Relaxed structures from a DFT study of MoF adsorbed on Si-terminated Mo3Si(110)

They can include metastable forms and reference structures, such as a clean host or a free molecule. Learned potentials proposed many of the starting structures, and made any amorphous part.

A slab (FMo49Si24), relaxed in rev-vdW-DF2 with the first 32 atoms held:
74
Lattice="11.9807 0 0 -3.9936 11.2955 0 0 0 22.5" pbc="T T F"
Si 5.99 0 6
Si 9.984 1.412 6
Si 1.997 2.824 6
Si 5.99 4.236 6
Si -1.997 5.648 6
Si 1.997 7.06 6
Si 5.99 8.472 6
Si -1.997 9.884 6
Mo 0.499 0.706 6.865
Mo 3.494 0.706 6.865
Mo -0.499 3.53 6.865
Mo 8.486 3.53 6.865
Mo 4.493 6.354 6.865
Mo 7.488 6.354 6.865
Mo 0.499 9.178 6.865
Mo 3.494 9.178 6.865
Mo 7.987 0.706 7.729
Mo 5.99 2.118 7.729
Mo 3.994 3.53 7.729
Mo 1.997 4.942 7.729
Mo 0 6.354 7.729
Mo -1.997 7.766 7.729
Mo 7.987 9.178 7.729
Mo 5.99 10.589 7.729
Mo 1.498 2.118 8.594
Mo 10.483 2.118 8.594
Mo 6.489 4.942 8.594
Mo 9.485 4.942 8.594
Mo 2.496 7.766 8.594
Mo 5.491 7.766 8.594
Mo -1.498 10.589 8.594
Mo 1.498 10.589 8.594
Si 11.97 0.011 9.443
Si 3.994 1.412 9.442
Si 7.993 2.823 9.423
Si -0.021 4.223 9.44
Si 3.99 5.653 9.423
Si 7.972 7.038 9.439
Si 0.014 8.466 9.443
Si 3.989 9.859 9.44
Mo 9.419 0.609 10.314
Mo 6.56 0.775 10.322
Mo 2.538 3.619 10.322
Mo 1.428 6.26 10.314
Mo -2.517 9.148 10.252
Mo 5.434 3.449 10.355
Mo -1.482 6.432 10.373
Mo 6.559 9.218 10.373
Mo 7.971 4.886 11.123
Mo 5.943 6.32 11.123
Mo 2.008 0.73 11.157
Mo 0 2.114 11.161
Mo 9.971 3.502 11.161
Mo 3.972 7.744 11.161
Mo 1.993 9.177 11.161
Mo 0.019 10.608 11.157
Mo 8.43 7.685 12.021
Mo 4.445 2.051 12.113
Mo 7.541 2.164 12.099
Mo 0.403 4.889 12.111
Mo 3.52 5.007 12.099
Mo -0.466 7.853 12.08
Mo 4.475 10.482 12.111
Mo 7.559 10.65 12.08
Si 6.057 0.056 12.696
Si 9.941 1.318 12.689
Si 2.027 2.905 12.696
Si 1.922 6.988 12.689
Si -2.033 9.832 12.676
Si 5.972 4.209 12.754
Si 9.907 5.679 12.786
Si 6.046 8.409 12.786
Mo 7.352 6.163 13.62
F 7.33 6.108 15.514

A slab (FMo49Si24), relaxed in rev-vdW-DF2 with the first 32 atoms held:
74
Lattice="11.9807 0 0 -3.9936 11.2955 0 0 0 22.5" pbc="T T F"
Si 5.99 0 6
Si 9.984 1.412 6
Si 1.997 2.824 6
Si 5.99 4.236 6
Si -1.997 5.648 6
Si 1.997 7.06 6
Si 5.99 8.472 6
Si -1.997 9.884 6
Mo 0.499 0.706 6.865
Mo 3.494 0.706 6.865
Mo -0.499 3.53 6.865
Mo 8.486 3.53 6.865
Mo 4.493 6.354 6.865
Mo 7.488 6.354 6.865
Mo 0.499 9.178 6.865
Mo 3.494 9.178 6.865
Mo 7.987 0.706 7.729
Mo 5.99 2.118 7.729
Mo 3.994 3.53 7.729
Mo 1.997 4.942 7.729
Mo 0 6.354 7.729
Mo -1.997 7.766 7.729
Mo 7.987 9.178 7.729
Mo 5.99 10.589 7.729
Mo 1.498 2.118 8.594
Mo 10.483 2.118 8.594
Mo 6.489 4.942 8.594
Mo 9.485 4.942 8.594
Mo 2.496 7.766 8.594
Mo 5.491 7.766 8.594
Mo -1.498 10.589 8.594
Mo 1.498 10.589 8.594
Si 0.017 0.014 9.442
Si 3.986 1.405 9.432
Si 7.987 2.827 9.445
Si 0.009 4.225 9.443
Si 3.998 5.667 9.44
Si 7.971 7.058 9.444
Si 0.021 8.489 9.44
Si 3.995 9.879 9.421
Mo 9.432 0.618 10.324
Mo 5.424 3.453 10.327
Mo 2.559 3.621 10.314
Mo -1.48 6.39 10.252
Mo -2.519 9.093 10.344
Mo 6.564 9.27 10.314
Mo 6.544 0.783 10.353
Mo 1.432 6.307 10.372
Mo 4.029 7.786 11.148
Mo 2.059 9.2 11.121
Mo 0.001 10.615 11.13
Mo 2.006 0.715 11.171
Mo -0.004 2.116 11.162
Mo 9.977 3.516 11.16
Mo 7.972 4.929 11.164
Mo 6.003 6.352 11.163
Mo 4.437 2.068 12.106
Mo 7.534 2.187 12.121
Mo 0.432 4.891 12.083
Mo 3.516 5.051 12.114
Mo 8.49 7.736 12.111
Mo -0.442 7.87 12.053
Mo 4.459 10.52 12.107
Mo 7.566 10.646 12.116
Si 9.946 1.339 12.693
Si 2.039 2.917 12.687
Si 5.922 4.176 12.699
Si -1.957 5.713 12.68
Si 6.066 8.541 12.688
Si 6.015 0.043 12.758
Si 1.982 7.115 12.814
Si -2.012 9.893 12.83
Mo 0.666 9.285 13.519
F -1.261 10.19 14.413
